Relaxed structures from a DFT study of the reaction N-AlCl2* + N2H4 → N-AlCl(NHNH2)* + HCl (co-reactant's ligand exchange; following N-H* + AlCl3 → N-AlCl2* + HCl; the grafted Al is bonded to one N and two NH2 of the surface) on AlN(10-10), with one NH2 on each top Al and one H on each top N

They can include metastable forms and reference structures, such as a clean host or a free molecule. Learned potentials proposed many of the starting structures, and made any amorphous part.

A slab (Al49ClH38N62), relaxed in r2SCAN+rVV10 with the first 72 atoms held:
150
Lattice="10.556 0 0 -4.6852 8.7729 0 0 0 30" pbc="T T F"
H 1.182 0.505 6
H 3.919 1.971 6
H 6.657 3.428 6
H -1.161 4.895 6
H 1.577 6.352 6
H 4.315 7.818 6
H 2.739 0.37 6.476
H 5.476 1.83 6.475
H 8.215 3.294 6.476
H 0.396 4.754 6.476
H 3.135 6.218 6.476
H 5.872 7.679 6.476
N 1.778 0.233 6.77
N 4.515 1.695 6.77
N 7.253 3.156 6.771
N -0.566 4.62 6.77
N 2.173 6.081 6.771
N 4.91 7.544 6.77
H 8.093 1.277 7.665
H 0.274 2.738 7.665
H 3.012 4.201 7.665
H 5.75 5.662 7.665
H -2.068 7.125 7.665
H 0.67 8.586 7.665
Al 1.391 0.721 8.49
Al 4.128 2.183 8.49
Al 6.866 3.645 8.49
Al -0.952 5.107 8.49
Al 1.786 6.569 8.49
Al 4.524 8.031 8.49
N 8.298 0.921 8.607
N 0.48 2.384 8.607
N 3.218 3.846 8.607
N 5.956 5.308 8.607
N -1.863 6.77 8.607
N 0.875 8.232 8.607
N 3.023 0.95 9.423
N 5.761 2.412 9.423
N -2.057 3.875 9.423
N 0.681 5.337 9.423
N 3.418 6.799 9.423
N -4.4 8.261 9.423
Al 6.633 0.752 9.457
Al 9.371 2.214 9.457
Al 1.553 3.676 9.457
Al 4.29 5.138 9.457
Al 7.028 6.6 9.457
Al -0.79 8.062 9.457
Al 0.003 0.001 11.213
N 6.924 0.212 11.232
Al 2.741 1.463 11.213
N -0.894 1.674 11.232
Al 5.479 2.925 11.213
N 1.843 3.136 11.232
Al -2.339 4.387 11.213
N 4.581 4.598 11.232
Al 0.398 5.849 11.213
N -3.237 6.06 11.232
Al 3.136 7.311 11.213
N -0.499 7.522 11.232
Al 5.278 0.001 12.131
N 1.648 0.213 12.116
Al 8.016 1.463 12.131
N 4.386 1.676 12.116
Al 0.198 2.925 12.131
N 7.124 3.138 12.116
Al 2.936 4.387 12.131
N -0.694 4.6 12.116
Al 5.673 5.849 12.131
N 2.043 6.062 12.116
Al -2.145 7.311 12.131
N 4.781 7.524 12.116
Al 1.371 0.735 13.908
N 8.296 0.942 13.919
Al 4.108 2.192 13.909
N 0.476 2.408 13.919
Al 6.842 3.656 13.905
N 3.213 3.866 13.92
Al -0.97 5.117 13.909
N 5.948 5.331 13.916
Al 1.766 6.581 13.906
N -1.866 6.791 13.918
Al 4.503 8.042 13.909
N 0.871 8.255 13.918
Al 6.649 0.734 14.812
N 3.013 0.944 14.811
Al -1.167 2.195 14.818
N 5.754 2.406 14.808
Al 1.57 3.652 14.825
N 8.488 3.865 14.8
Al 4.306 5.115 14.819
N 0.682 5.331 14.809
Al -3.515 6.581 14.814
N 3.409 6.79 14.815
Al -0.777 8.043 14.814
N -4.406 8.257 14.807
Al 0.002 0.03 16.584
N 6.928 0.21 16.604
Al 2.752 1.493 16.601
N -0.882 1.681 16.608
Al 5.44 2.928 16.596
N 1.838 3.136 16.617
Al 8.187 4.41 16.573
N 4.584 4.602 16.604
Al 0.392 5.864 16.587
N 7.307 6.063 16.594
Al 3.124 7.327 16.593
N -0.488 7.523 16.604
N 1.669 0.188 17.438
N 7.123 3.115 17.427
N -0.705 4.594 17.4
N 4.791 7.524 17.431
Al 5.261 0.036 17.455
Al 8.039 1.445 17.526
N 4.375 1.687 17.481
Al 0.193 2.94 17.545
Al 2.977 4.325 17.544
Al 5.674 5.842 17.535
N 2.067 6.018 17.476
Al -2.128 7.267 17.533
H -0.878 4.996 18.336
H 1.548 0.448 18.422
H 6.975 3.382 18.406
H 1.886 6.335 18.432
H 4.575 7.835 18.384
N -1.828 6.631 19.22
N 8.279 0.947 19.278
N 0.382 2.757 19.337
N 3.274 3.626 19.265
N 5.843 5.467 19.288
N 0.694 8.758 19.316
Al 4.305 1.876 19.413
H -2.62 6.055 19.511
H 9.241 1.084 19.578
H 6.342 0.002 19.655
H 2.342 3.472 19.666
H 5.839 4.555 19.725
H 0.205 8.036 19.832
H 7.74 1.515 19.926
H 0.86 2.051 19.88
H -0.289 3.218 19.937
H 3.769 4.24 19.916
H 5.672 6.154 20.009
H -1.704 7.304 19.967
N 5.598 2.558 20.563
Cl 2.719 0.876 20.658
H 6.114 1.822 21.038
N 5.135 3.517 21.541
H 5.936 3.95 21.988
H 4.601 3.046 22.268

A slab (Al49ClH38N62), relaxed in r2SCAN+rVV10 with the first 72 atoms held:
150
Lattice="10.556 0 0 -4.6852 8.7729 0 0 0 30" pbc="T T F"
H 1.182 0.505 6
H 3.92 1.971 6
H 6.657 3.428 6
H -1.161 4.895 6
H 1.577 6.352 6
H 4.315 7.818 6
H 2.739 0.37 6.476
H 5.476 1.83 6.475
H 8.215 3.294 6.476
H 0.396 4.754 6.476
H 3.135 6.218 6.476
H 5.872 7.679 6.476
N 1.778 0.233 6.77
N 4.515 1.695 6.77
N 7.253 3.156 6.77
N -0.566 4.62 6.77
N 2.173 6.081 6.771
N 4.91 7.544 6.77
H 8.093 1.277 7.665
H 0.274 2.738 7.665
H 3.012 4.201 7.665
H 5.75 5.662 7.665
H -2.068 7.125 7.665
H 0.67 8.586 7.665
Al 1.391 0.721 8.49
Al 4.128 2.183 8.49
Al 6.866 3.645 8.49
Al -0.952 5.107 8.49
Al 1.786 6.569 8.49
Al 4.524 8.031 8.49
N 8.298 0.921 8.608
N 0.48 2.384 8.607
N 3.218 3.846 8.607
N 5.956 5.308 8.607
N -1.863 6.77 8.607
N 0.875 8.232 8.607
N 3.023 0.95 9.423
N 5.761 2.412 9.423
N -2.057 3.875 9.423
N 0.681 5.337 9.423
N 3.418 6.799 9.423
N -4.4 8.261 9.423
Al 6.633 0.752 9.457
Al 9.371 2.214 9.457
Al 1.553 3.676 9.457
Al 4.29 5.138 9.457
Al 7.028 6.6 9.457
Al -0.79 8.062 9.457
Al 0.003 0.001 11.213
N 6.924 0.212 11.232
Al 2.741 1.463 11.213
N -0.894 1.674 11.232
Al 5.479 2.925 11.213
N 1.844 3.136 11.232
Al -2.339 4.387 11.213
N 4.581 4.598 11.232
Al 0.398 5.849 11.213
N -3.237 6.06 11.232
Al 3.136 7.311 11.213
N -0.499 7.522 11.232
Al 5.278 0.001 12.131
N 1.648 0.214 12.116
Al 8.016 1.463 12.131
N 4.386 1.676 12.116
Al 0.198 2.925 12.131
N 7.124 3.138 12.116
Al 2.936 4.387 12.131
N -0.694 4.6 12.116
Al 5.673 5.849 12.131
N 2.043 6.062 12.116
Al -2.145 7.311 12.131
N 4.781 7.524 12.116
Al 1.372 0.734 13.906
N 8.295 0.942 13.92
Al 4.109 2.192 13.909
N 0.476 2.407 13.917
Al 6.844 3.657 13.906
N 3.214 3.866 13.92
Al -0.971 5.116 13.91
N 5.949 5.331 13.916
Al 1.765 6.58 13.904
N -1.867 6.789 13.92
Al 4.505 8.041 13.909
N 0.87 8.254 13.919
Al 6.648 0.735 14.814
N 3.015 0.943 14.808
Al -1.168 2.196 14.819
N 5.757 2.408 14.808
Al 1.569 3.652 14.821
N 8.488 3.866 14.803
Al 4.308 5.115 14.818
N 0.68 5.331 14.81
Al 7.04 6.578 14.82
N 3.407 6.788 14.808
Al -0.779 8.041 14.816
N -4.402 8.257 14.805
Al 0.005 0.037 16.58
N 6.918 0.209 16.607
Al 2.755 1.492 16.596
N -0.882 1.685 16.605
Al 5.447 2.929 16.597
N 1.84 3.135 16.609
Al 8.192 4.405 16.58
N 4.591 4.603 16.606
Al 0.391 5.86 16.59
N 7.302 6.055 16.606
Al 3.119 7.328 16.583
N -0.493 7.517 16.608
N 1.673 0.19 17.435
N 7.13 3.108 17.438
N -0.699 4.585 17.411
N 4.784 7.536 17.399
Al 5.253 0.034 17.458
Al 8.044 1.431 17.532
N 4.378 1.693 17.473
Al 0.201 2.933 17.543
Al 2.978 4.322 17.526
Al 5.656 5.863 17.537
N 2.069 6.016 17.47
Al -2.135 7.267 17.536
H -0.891 4.997 18.341
H 4.548 7.866 18.344
H 1.588 0.454 18.424
H 6.986 3.369 18.418
H 1.899 6.336 18.427
N 8.362 0.859 19.245
N -1.866 6.62 19.215
N 0.455 2.7 19.33
N 3.309 3.647 19.257
N 5.651 5.619 19.331
N 0.619 8.76 19.321
Al 4.27 1.835 19.407
H 9.312 1.076 19.535
H -2.674 6.097 19.545
H 6.229 0.008 19.742
H 2.385 3.552 19.693
H 0.951 1.931 19.767
H 3.843 4.342 19.779
H 5.93 4.818 19.882
H 5.649 6.431 19.933
H 0.072 8.101 19.869
H 7.776 1.249 19.976
H -0.248 3.04 19.973
H -1.594 7.224 19.988
N 2.913 1.139 20.481
Cl 5.918 2.675 20.7
H 2.486 1.875 21.039
N 3.201 0.015 21.339
H -2.353 8.452 21.743
H 3.795 0.305 22.113

A slab (Al49ClH38N62), relaxed in r2SCAN+rVV10 with the first 72 atoms held:
150
Lattice="10.556 0 0 -4.6852 8.7729 0 0 0 30" pbc="T T F"
H 1.182 0.505 6
H 3.919 1.971 6
H 6.657 3.428 6
H -1.161 4.895 6
H 1.577 6.352 6
H 4.315 7.818 6
H 2.739 0.37 6.476
H 5.476 1.83 6.475
H 8.215 3.294 6.476
H 0.396 4.754 6.476
H 3.135 6.218 6.476
H 5.872 7.679 6.476
N 1.778 0.233 6.77
N 4.515 1.695 6.77
N 7.253 3.156 6.771
N -0.566 4.62 6.77
N 2.173 6.081 6.771
N 4.91 7.544 6.77
H 8.093 1.277 7.665
H 0.274 2.738 7.665
H 3.012 4.201 7.665
H 5.75 5.662 7.665
H -2.068 7.125 7.665
H 0.67 8.586 7.665
Al 1.391 0.721 8.49
Al 4.128 2.183 8.49
Al 6.866 3.645 8.49
Al -0.952 5.107 8.49
Al 1.786 6.569 8.49
Al 4.524 8.031 8.49
N 8.298 0.921 8.607
N 0.48 2.384 8.607
N 3.218 3.846 8.607
N 5.956 5.308 8.607
N -1.863 6.77 8.607
N 0.875 8.232 8.607
N 3.023 0.95 9.423
N 5.761 2.412 9.423
N -2.057 3.875 9.423
N 0.681 5.337 9.423
N 3.418 6.799 9.423
N -4.4 8.261 9.423
Al 6.633 0.752 9.457
Al 9.371 2.214 9.457
Al 1.553 3.676 9.457
Al 4.29 5.138 9.457
Al 7.028 6.6 9.457
Al -0.79 8.062 9.457
Al 0.003 0.001 11.213
N 6.924 0.212 11.232
Al 2.741 1.463 11.213
N -0.894 1.674 11.232
Al 5.479 2.925 11.213
N 1.843 3.136 11.232
Al -2.339 4.387 11.213
N 4.581 4.598 11.232
Al 0.398 5.849 11.213
N -3.237 6.06 11.232
Al 3.136 7.311 11.213
N -0.499 7.522 11.232
Al 5.278 0.001 12.131
N 1.648 0.213 12.116
Al 8.016 1.463 12.131
N 4.386 1.676 12.116
Al 0.198 2.925 12.131
N 7.124 3.138 12.116
Al 2.936 4.387 12.131
N -0.694 4.6 12.116
Al 5.673 5.849 12.131
N 2.043 6.062 12.116
Al -2.145 7.311 12.131
N 4.781 7.524 12.116
Al 1.371 0.735 13.906
N 8.297 0.942 13.919
Al 4.11 2.193 13.91
N 0.474 2.408 13.919
Al 6.844 3.656 13.907
N 3.214 3.866 13.921
Al -0.972 5.117 13.91
N 5.95 5.33 13.916
Al 1.766 6.581 13.902
N -1.868 6.79 13.918
Al 4.504 8.04 13.909
N 0.872 8.255 13.916
Al 6.649 0.736 14.812
N 3.012 0.947 14.805
Al -1.169 2.192 14.823
N 5.758 2.409 14.812
Al 1.568 3.653 14.822
N 8.49 3.864 14.808
Al 4.31 5.109 14.822
N 0.68 5.332 14.806
Al 7.04 6.579 14.817
N 3.41 6.784 14.807
Al -0.78 8.047 14.809
N -4.405 8.257 14.806
Al 0.009 0.037 16.582
N 6.928 0.209 16.597
Al 2.751 1.493 16.598
N -0.885 1.682 16.618
Al 5.448 2.916 16.609
N 1.831 3.142 16.613
Al 8.185 4.401 16.581
N 4.592 4.593 16.613
Al 0.394 5.878 16.578
N 7.303 6.051 16.601
Al 3.118 7.327 16.577
N -0.494 7.523 16.592
N 1.669 0.191 17.43
N -0.702 4.614 17.402
N 4.788 7.527 17.396
Al 5.261 0.031 17.453
N 4.376 1.68 17.472
Al 0.188 2.94 17.539
N 7.138 3.095 17.455
Al 2.976 4.322 17.535
Al 5.665 5.845 17.536
N 2.069 6.019 17.467
Al -2.135 7.271 17.524
Al 8.048 1.416 17.554
H 1.585 0.476 18.416
H 6.978 3.378 18.427
H -0.858 4.958 18.356
H 1.901 6.353 18.42
H 4.576 7.765 18.365
N 8.25 0.887 19.288
N 0.371 2.639 19.338
N 3.26 3.615 19.251
N 5.656 5.583 19.324
N -1.842 6.805 19.268
N 0.612 8.698 19.307
Al 4.22 1.757 19.416
H -2.44 6.075 19.642
H 9.038 0.413 19.703
H -0.36 2.044 19.711
H 2.379 3.382 19.708
H 0.08 7.937 19.725
H 1.534 8.735 19.735
H 3.752 4.277 19.849
H 5.831 4.728 19.836
H -2.008 7.63 19.847
H 0.341 3.468 19.924
H 5.9 6.35 19.936
H 7.79 1.413 20.023
N 2.876 0.962 20.395
H 1.991 1.441 20.509
Cl 5.827 2.623 20.724
H -1.208 8.159 21.524
N 3.183 0.347 21.673
H 3.982 0.817 22.093
